Relaxed structures: Fd-3m ZnGa2O4(100) on Pbam PbZrO3(001)

2 cells of ZnGa2O4(100) on 1 of PbZrO3(001), with [011] along [100]; the film is strained by +0.3% and −0.1% in the plane and −0.1% along its normal. The learned potential PET-MAD placed the film on the substrate, for up to three pairs of terminations. DFT then relaxed up to 6 Å on each side of the interface, with the rest of the substrate held and the rest of the film rigid, and the same atoms of each slab alone.

The interface (Ga36O144Pb24Zn18Zr24), relaxed in r2SCAN+rVV10:
246
Lattice="5.8805 0 0 0 11.8044 0 0 0 57.6" pbc="T T F"
Pb 0.816 1.592 7.01
Pb 3.758 4.315 7.009
O 4.185 7.847 7.314
O 1.24 9.854 7.313
Pb 4.792 10.034 7.346
Pb 1.85 7.668 7.352
O 4.606 2.264 7.476
O 1.671 3.641 7.476
O 0.28 0.316 8.903
O 3.228 5.578 8.908
O 0.258 6.092 9.145
O 3.192 11.617 9.141
Zr 4.489 7.271 9.279
Zr 1.544 10.436 9.278
Zr 4.364 1.495 9.414
Zr 1.427 4.406 9.413
O 2.529 8.52 9.419
O 5.467 9.186 9.418
O 2.973 2.888 9.92
O 0.034 3.013 9.918
O 4.12 7.146 11.343
O 1.182 10.557 11.342
O 4.71 1.018 11.422
Pb 1.242 1.542 11.4
Pb 4.179 4.365 11.401
O 1.774 4.884 11.423
Pb 1.685 7.46 11.411
Pb 4.629 10.252 11.413
O 0.182 2.816 13.184
O 3.122 3.086 13.184
O 2.759 8.718 13.184
O 5.699 8.989 13.184
Zr 4.36 1.469 13.45
Zr 1.42 4.433 13.45
Zr 4.46 7.371 13.45
Zr 1.52 10.335 13.45
O 2.94 0 13.63
O 0 5.902 13.63
O 0 0 13.837
O 2.94 5.902 13.837
Pb 1.189 1.45 15.495
O 4.562 1.858 15.495
O 1.622 4.045 15.495
Pb 4.129 4.452 15.495
Pb 1.752 7.352 15.495
O 4.259 7.76 15.495
O 1.319 9.947 15.495
Pb 4.692 10.354 15.495
O 0 0 17.153
O 2.94 5.902 17.153
O 2.94 0 17.36
O 0 5.902 17.36
Zr 4.36 1.469 17.54
Zr 1.42 4.433 17.54
Zr 4.46 7.371 17.54
Zr 1.52 10.335 17.54
O 0.182 2.816 17.805
O 3.122 3.086 17.805
O 2.759 8.718 17.805
O 5.699 8.989 17.805
O 4.705 1.11 19.591
Pb 1.231 1.52 19.591
Pb 4.172 4.382 19.591
O 1.764 4.792 19.591
O 4.116 7.013 19.591
Pb 1.709 7.422 19.591
Pb 4.649 10.284 19.591
O 1.176 10.694 19.591
O 0.182 2.816 21.377
O 3.122 3.086 21.377
O 2.759 8.718 21.377
O 5.699 8.989 21.377
Zr 4.36 1.469 21.643
Zr 1.42 4.433 21.643
Zr 4.46 7.371 21.643
Zr 1.52 10.335 21.643
O 2.94 0 21.823
O 0 5.902 21.823
O 0 0 22.03
O 2.94 5.902 22.03
Pb 1.189 1.45 23.688
O 4.562 1.858 23.688
O 1.622 4.045 23.688
Pb 4.129 4.452 23.688
Pb 1.752 7.352 23.688
O 4.259 7.76 23.688
O 1.319 9.947 23.688
Pb 4.692 10.354 23.688
O 0 0 25.346
O 2.94 5.902 25.346
O 0.005 5.908 25.416
O 2.889 0.036 25.706
Zr 1.425 4.416 25.707
Zr 4.48 7.358 25.745
Zr 1.5 10.269 25.722
Zr 4.39 1.48 25.754
O 5.702 9 25.921
O 0.09 2.878 25.965
O 3.061 3.046 26.033
O 2.802 8.729 26.02
Pb 1.447 1.32 27.682
O 1.272 4.845 27.748
Pb 4.497 10.282 27.718
O 1.086 10.749 27.747
O 4.747 1.127 27.845
Pb 4.467 4.333 27.758
O 4.526 7.081 27.845
Pb 1.626 7.251 27.837
O 2.963 2.957 29.183
O 2.821 8.853 29.249
O 5.676 3.229 29.646
O 2.862 0.088 29.651
Zr 1.559 4.218 29.668
O 2.826 6.012 29.673
O 5.585 9.202 29.676
Zr 1.488 10.201 29.693
Zr 4.432 1.515 29.857
Zr 4.42 7.48 29.879
O 0.259 0.575 30.587
O 0.237 6.554 30.599
Ga 1.909 0.536 31.493
Ga 1.898 6.433 31.468
O 3.243 1.77 31.662
O 1.917 4.571 31.671
O 3.25 7.653 31.684
O 1.922 10.482 31.691
Zn 2.941 3.341 32.716
Zn 2.941 9.234 32.712
O 1.348 0.497 33.522
O 1.345 6.395 33.518
O 4.68 0.349 33.704
O 4.678 6.252 33.715
O 4.615 3.376 33.773
Ga 0.088 4.879 33.79
O 4.612 9.278 33.772
Ga 0.089 10.776 33.785
Ga 5.84 1.819 33.871
O 1.29 3.313 33.88
Ga 5.84 7.721 33.868
O 1.294 9.211 33.881
Zn 3.004 0.424 34.677
Zn 2.996 6.328 34.673
O 0.042 10.601 35.75
O 5.874 2.035 35.79
Ga 1.491 3.35 35.83
Ga 4.421 3.395 35.81
O 0.041 4.696 35.752
O 5.872 7.936 35.79
Ga 1.49 9.251 35.829
Ga 4.422 9.296 35.808
O 2.966 2.027 35.885
O 2.955 4.714 35.879
O 2.965 7.93 35.885
O 2.956 10.616 35.879
Zn 0.012 0.402 36.867
Zn 0.012 6.304 36.867
O 1.623 3.37 37.793
O 4.293 3.37 37.793
O 1.623 9.272 37.793
O 4.293 9.272 37.793
Ga 2.958 1.895 37.885
Ga 2.958 4.846 37.883
Ga 2.958 7.797 37.885
Ga 2.958 10.748 37.883
O 1.622 0.419 37.975
O 4.293 0.419 37.975
O 1.622 6.321 37.975
O 4.293 6.321 37.975
Zn 0.017 3.37 38.928
Zn 0.017 9.272 38.928
O 2.958 1.754 39.87
O 2.957 4.985 39.869
O 2.958 7.657 39.87
O 2.957 10.887 39.869
Ga 1.487 0.418 39.963
Ga 4.428 0.418 39.963
Ga 1.487 6.321 39.963
Ga 4.428 6.321 39.963
O 0.017 1.755 40.056
O 0.017 4.985 40.055
O 0.017 7.657 40.056
O 0.017 10.887 40.055
Zn 2.958 3.37 40.997
Zn 2.958 9.272 40.997
O 1.352 0.419 41.95
O 4.563 0.419 41.95
Ga 0.017 1.895 42.04
Ga 0.017 4.846 42.042
O 1.352 6.321 41.95
O 4.563 6.321 41.95
Ga 0.017 7.797 42.04
Ga 0.017 10.748 42.042
O 1.353 3.37 42.133
O 4.562 3.37 42.133
O 1.353 9.272 42.133
O 4.562 9.272 42.133
Zn 2.958 0.419 43.086
Zn 2.958 6.321 43.086
O 0.017 2.034 44.027
O 0.017 4.705 44.027
O 0.017 7.936 44.027
O 0.017 10.608 44.027
Ga 1.488 3.369 44.12
Ga 4.428 3.369 44.12
Ga 1.488 9.272 44.12
Ga 4.428 9.272 44.12
O 2.957 2.034 44.212
O 2.958 4.706 44.213
O 2.957 7.936 44.212
O 2.958 10.608 44.213
Zn 0.005 0.416 45.118
Zn 0.005 6.319 45.118
O 1.626 3.373 46.113
O 4.291 3.366 46.117
O 1.626 9.275 46.113
O 4.291 9.268 46.117
O 1.621 0.391 46.23
Ga 2.942 1.889 46.188
Ga 2.977 4.835 46.206
O 1.621 6.293 46.23
Ga 2.942 7.791 46.188
Ga 2.977 10.737 46.206
O 4.285 0.428 46.253
O 4.285 6.33 46.253
Zn 0.022 3.439 47.242
Zn 0.022 9.341 47.242
Ga 1.436 0.361 48.162
Ga 4.446 0.467 48.212
O 2.912 1.687 48.16
O 2.964 5.01 48.24
Ga 1.436 6.263 48.162
Ga 4.446 6.369 48.212
O 2.912 7.59 48.16
O 2.964 10.912 48.24
O 0.072 1.761 48.415
O 5.842 5.079 48.362
O 0.072 7.664 48.415
O 5.842 10.981 48.362
Zn 2.935 3.319 49.461
Zn 2.935 9.221 49.461
Ga 5.851 2.866 50.163
Ga 5.851 8.768 50.163
O 4.23 2.432 50.502
O 1.448 3.615 50.533
O 4.23 8.334 50.502
O 1.448 9.517 50.533
